Relaxed surfaces of Cu5O3 (P-3m1)

Miller indices refer to the conventional cell with roughly a = 6.0 Å, c = 7.2 Å. A slab's termination, or an adsorbate's site, needn't be the most stable one. Unless it was free, the lattice is the bulk crystal's, which may come from another functional.

A (0001) slab with O added as an adsorbate (20 Cu and 13 O atoms, net moment 0.9 μB), relaxed in RPBE with the first 16 atoms held:
33
Lattice="6.0596 0 0 -3.0298 5.2478 0 0 0 27.6786" pbc="T T F"
O 3.03 1.749 5.897
Cu 1.585 0.915 6.645
Cu 4.474 0.915 6.645
Cu 3.03 3.417 6.645
O 0 0 7.047
O 0 3.499 8.34
Cu 0 0 8.936
Cu 3.03 0.009 8.938
Cu 1.523 2.619 8.938
Cu 4.537 2.619 8.938
O 3.03 1.749 9.591
O 0 0 10.821
Cu 0 1.789 11.408
Cu -1.48 4.353 11.408
Cu 1.48 4.353 11.408
O 0 3.499 12.071
O 3.041 1.744 13.1
Cu 1.569 0.896 13.813
Cu 4.54 0.878 13.758
Cu 3.041 3.444 13.81
O -3.004 5.234 14.426
O 0.12 3.429 15.442
Cu -1.437 2.591 15.95
Cu 0.068 5.197 15.95
Cu 1.617 2.567 16.176
Cu 5.852 0.126 16.323
O 3.183 1.661 16.62
O 1.276 2.782 18.054
O 5.567 0.3 18.215
Cu -0.413 2.144 18.753
Cu 0.977 4.561 18.755
Cu -1.992 4.661 18.79
O -0.579 3.848 19.561

A (0001) slab with O added as an adsorbate (20 Cu and 13 O atoms, net moment 1.1 μB), relaxed in RPBE with the first 16 atoms held:
33
Lattice="6.0596 0 0 -3.0298 5.2478 0 0 0 27.6786" pbc="T T F"
O 3.03 1.749 5.897
Cu 1.585 0.915 6.645
Cu 4.474 0.915 6.645
Cu 3.03 3.417 6.645
O 0 0 7.047
O 0 3.499 8.34
Cu 0 0 8.936
Cu 3.03 0.009 8.938
Cu 1.523 2.619 8.938
Cu 4.537 2.619 8.938
O 3.03 1.749 9.591
O 0 0 10.821
Cu 0 1.789 11.408
Cu -1.48 4.353 11.408
Cu 1.48 4.353 11.408
O 0 3.499 12.071
O 3.043 1.752 13.067
Cu 1.569 0.901 13.772
Cu 4.517 0.9 13.772
Cu 3.043 3.457 13.765
O 0.014 0.005 14.356
O 0.019 3.457 15.581
Cu 0.022 5.235 16.038
Cu 1.569 2.595 16.069
Cu 4.531 2.592 16.069
Cu 3.032 5.109 16.259
O 3.049 1.702 16.709
O 3.034 4.86 18.049
Cu 1.37 0.161 19.31
Cu 4.697 0.161 19.308
O 0.004 4.651 19.471
Cu 0.004 2.881 19.823
O 0.004 1.131 20.197

A (0001) slab with OH added as an adsorbate (20 Cu, 1 H and 13 O atoms, net moment 0.1 μB), relaxed in RPBE with the first 16 atoms held:
34
Lattice="6.0596 0 0 -3.0298 5.2478 0 0 0 27.6786" pbc="T T F"
O 3.03 1.749 5.897
Cu 1.585 0.915 6.645
Cu 4.474 0.915 6.645
Cu 3.03 3.417 6.645
O 0 0 7.047
O 0 3.499 8.34
Cu 0 0 8.936
Cu 3.03 0.009 8.938
Cu 1.523 2.619 8.938
Cu 4.537 2.619 8.938
O 3.03 1.749 9.591
O 0 0 10.821
Cu 0 1.789 11.408
Cu -1.48 4.353 11.408
Cu 1.48 4.353 11.408
O 0 3.499 12.071
O 3.032 1.748 13.115
Cu 1.543 0.888 13.739
Cu 3.032 3.468 13.738
Cu 4.514 0.892 13.762
O -3.028 5.247 14.343
O 0.025 3.483 15.792
Cu -2.983 5.221 16.218
Cu -1.499 2.623 16.405
Cu 0.008 5.232 16.405
Cu 1.51 2.626 16.484
O 3.048 1.738 17.006
O -2.947 5.199 18.075
Cu -1.407 4.31 18.613
Cu -0.063 1.758 18.838
Cu 1.474 4.421 18.838
O -0.008 3.502 19.469
O 4.892 0.673 20.129
H 4.133 1.111 20.548

A (0001) slab with OH added as an adsorbate (20 Cu, 1 H and 13 O atoms, net moment 1 μB), relaxed in RPBE with the first 16 atoms held:
34
Lattice="6.0596 0 0 -3.0298 5.2478 0 0 0 27.6786" pbc="T T F"
O 3.03 1.749 5.897
Cu 1.585 0.915 6.645
Cu 4.474 0.915 6.645
Cu 3.03 3.417 6.645
O 0 0 7.047
O 0 3.499 8.34
Cu 0 0 8.936
Cu 3.03 0.009 8.938
Cu 1.523 2.619 8.938
Cu 4.537 2.619 8.938
O 3.03 1.749 9.591
O 0 0 10.821
Cu 0 1.789 11.408
Cu -1.48 4.353 11.408
Cu 1.48 4.353 11.408
O 0 3.499 12.071
O 3.03 1.83 13.102
Cu 1.557 0.972 13.813
Cu 4.503 0.972 13.813
Cu 3.03 3.565 13.757
O 0 0.095 14.451
O 0 3.691 15.389
Cu 3.03 0.205 16.032
Cu -1.498 2.797 15.966
Cu 1.498 2.797 15.966
Cu 3.03 5.023 16.357
O 3.03 1.987 16.597
O 0 5.047 17.997
O 3.03 4.642 18.252
H 3.03 0.684 18.414
Cu 0 1.162 18.824
Cu -1.439 3.736 18.809
Cu 1.439 3.736 18.809
O 0 2.8 19.577

A (0001) slab (20 Cu and 12 O atoms, net moment 1.9 μB), relaxed in RPBE with the first 16 atoms held:
32
Lattice="6.0596 0 0 -3.0298 5.2478 0 0 0 27.6786" pbc="T T F"
O 3.03 1.749 5.897
Cu 1.585 0.915 6.645
Cu 4.474 0.915 6.645
Cu 3.03 3.417 6.645
O 0 0 7.047
O 0 3.499 8.34
Cu 0 0 8.936
Cu 3.03 0.009 8.938
Cu 1.523 2.619 8.938
Cu 4.537 2.619 8.938
O 3.03 1.749 9.591
O 0 0 10.821
Cu 0 1.789 11.408
Cu -1.48 4.353 11.408
Cu 1.48 4.353 11.408
O 0 3.499 12.071
O 3.035 1.746 13.12
Cu 1.555 0.893 13.785
Cu 4.515 0.892 13.781
Cu 3.034 3.454 13.785
O -3.025 5.245 14.366
O 0.012 3.491 15.589
Cu -1.494 2.62 16.244
Cu 1.52 2.621 16.236
Cu -3.026 5.246 16.25
Cu 0.014 5.231 16.244
O 3.041 1.742 16.841
O -3.022 5.243 18.136
Cu 0.008 1.829 18.524
Cu -1.432 4.325 18.511
Cu 1.45 4.326 18.523
O 0.007 3.494 19.274
